Relaxed structures: Si0.125Ge0.875/Si0.6875Ge0.3125 on Si0.53125Ge0.46875(001)

Each layer is strained to the substrate's lattice, and an alloy is one quasirandom cell.

Bulk Si0.125Ge0.875, strained in its (001) plane (28 Ge and 4 Si atoms), relaxed in r2SCAN+rVV10:
32
Lattice="7.8263 0 0 0 7.8263 0 0 0 11.3662" pbc="T T T"
Si 0.026 0.005 0.739
Ge 3.886 0.027 0.711
Ge 0 3.909 0.716
Ge 3.913 3.886 0.687
Si 1.939 0.009 2.109
Ge 5.889 0.008 2.109
Ge 1.965 3.904 2.132
Ge 5.861 3.905 2.132
Ge 1.98 1.924 3.545
Ge 1.957 5.901 3.515
Ge 5.868 5.875 3.54
Ge 5.845 1.951 3.568
Si 3.908 1.948 4.959
Ge 0.004 1.953 4.965
Ge 0.005 5.874 4.966
Ge 3.907 5.878 4.961
Ge 0 0.005 6.399
Ge 3.913 0.028 6.371
Ge 0.004 3.908 6.394
Ge 3.909 3.885 6.364
Ge 1.965 0.009 7.815
Ge 5.861 0.009 7.815
Ge 1.961 3.904 7.82
Ge 5.865 3.904 7.82
Ge 1.957 5.873 9.235
Ge 5.871 5.877 9.24
Ge 5.847 1.949 9.271
Ge 1.98 1.953 9.265
Ge 0.005 1.925 10.685
Si 3.91 1.951 10.663
Ge 0.005 5.902 10.685
Ge 3.91 5.874 10.662

Bulk Si0.6875Ge0.3125, strained in its (001) plane (10 Ge and 22 Si atoms), relaxed in r2SCAN+rVV10:
32
Lattice="7.8263 0 0 0 7.8263 0 0 0 10.9232" pbc="T T T"
Si 0.027 3.913 0.641
Si 3.884 3.917 0.646
Si 0.004 0.001 0.673
Ge 3.909 7.822 0.679
Si 5.902 0.003 2.019
Si 1.955 3.933 2.016
Ge 5.869 3.908 1.995
Si 1.924 7.806 2.039
Ge 5.874 1.929 3.426
Ge 1.952 1.956 3.402
Si 1.927 5.87 3.381
Ge 5.9 5.894 3.402
Si 3.908 1.921 4.793
Si 0.005 1.973 4.799
Si 0.029 5.853 4.779
Ge 3.884 5.907 4.772
Si 0.005 3.916 6.12
Ge 3.91 3.891 6.138
Si 3.906 0.021 6.187
Ge 0.008 7.823 6.168
Si 1.978 0.004 7.547
Si 5.85 0.001 7.542
Ge 1.924 3.91 7.541
Ge 5.903 3.914 7.535
Si 1.95 1.932 8.901
Si 5.876 1.937 8.906
Si 1.954 5.895 8.895
Si 5.872 5.891 8.899
Si 0.007 1.943 10.246
Si 3.905 1.973 10.227
Si 0.003 5.884 10.24
Si 3.91 5.853 10.22

A superlattice of the two layers (57 Ge and 39 Si atoms), relaxed in r2SCAN:
96
Lattice="7.8263 0 0 0 7.8263 0 0 0 33.4341" pbc="T T T"
Si 0.04 0.004 0.708
Ge 3.874 0.023 0.721
Ge 0.008 3.911 0.686
Ge 3.908 3.891 0.687
Si 1.931 0.01 2.114
Ge 5.898 0.004 2.089
Ge 1.959 3.903 2.127
Ge 5.869 3.91 2.115
Ge 1.976 1.927 3.544
Ge 1.952 5.899 3.512
Ge 5.875 5.876 3.53
Ge 5.851 1.951 3.55
Si 3.912 1.949 4.947
Ge 3.909 5.878 4.949
Ge 0.001 1.954 4.963
Ge 0.004 5.873 4.967
Ge 3.914 0.029 6.36
Ge 7.825 0.006 6.398
Ge 0.003 3.908 6.394
Ge 3.911 3.886 6.356
Ge 1.968 0.01 7.81
Ge 5.859 0.009 7.811
Ge 1.964 3.904 7.818
Ge 5.863 3.905 7.818
Ge 1.959 5.875 9.235
Ge 5.869 5.879 9.239
Ge 5.845 1.948 9.268
Ge 1.982 1.952 9.264
Ge 0.003 1.924 10.682
Si 3.911 1.951 10.664
Ge 0.003 5.903 10.685
Ge 3.912 5.875 10.665
Si 0.021 0.007 12.107
Ge 3.89 0.029 12.081
Ge 3.914 3.884 12.057
Ge 7.825 3.907 12.08
Si 1.938 0.009 13.471
Ge 5.889 0.012 13.49
Ge 1.96 3.904 13.496
Ge 5.864 3.901 13.503
Ge 1.975 1.922 14.906
Ge 1.952 5.904 14.875
Ge 5.872 5.87 14.913
Ge 5.849 1.956 14.955
Si 3.893 1.964 16.331
Ge 0.011 5.874 16.343
Ge 3.9 5.86 16.321
Ge 0.017 1.951 16.354
Si 0.006 0 17.734
Ge 3.905 0.022 17.736
Si 0.036 3.912 17.718
Si 3.872 3.891 17.685
Ge 5.86 3.902 19.04
Si 5.901 0.007 19.069
Si 1.961 3.928 19.078
Si 1.923 7.808 19.095
Si 1.932 5.87 20.434
Ge 5.894 5.892 20.448
Ge 5.874 1.929 20.482
Ge 1.951 1.953 20.465
Si 0.027 5.851 21.825
Ge 3.884 5.909 21.828
Si 3.909 1.918 21.85
Si 0.003 1.973 21.857
Si 3.907 0.021 23.244
Si 0.004 3.918 23.171
Ge 3.91 3.89 23.191
Ge 0.007 7.82 23.221
Si 1.978 0.003 24.601
Si 5.849 0 24.596
Ge 1.923 3.91 24.593
Ge 5.904 3.914 24.587
Si 1.955 5.894 25.948
Si 1.951 1.932 25.953
Si 5.875 1.936 25.956
Si 5.871 5.891 25.951
Si 0.006 1.941 27.293
Si 3.907 1.977 27.28
Si 3.911 5.849 27.273
Si 0.002 5.886 27.287
Si 0.004 0.001 28.645
Si 0.025 3.914 28.602
Si 3.887 3.918 28.63
Ge 3.909 7.821 28.648
Si 5.899 0.003 29.989
Si 1.942 3.935 29.981
Ge 5.883 3.91 29.975
Si 1.927 7.806 30.006
Si 1.919 5.869 31.345
Ge 5.881 1.924 31.402
Ge 1.947 1.959 31.365
Ge 5.911 5.901 31.382
Si 3.903 1.948 32.747
Ge 3.877 5.88 32.723
Si 0.013 1.929 32.78
Si 0.038 5.898 32.77
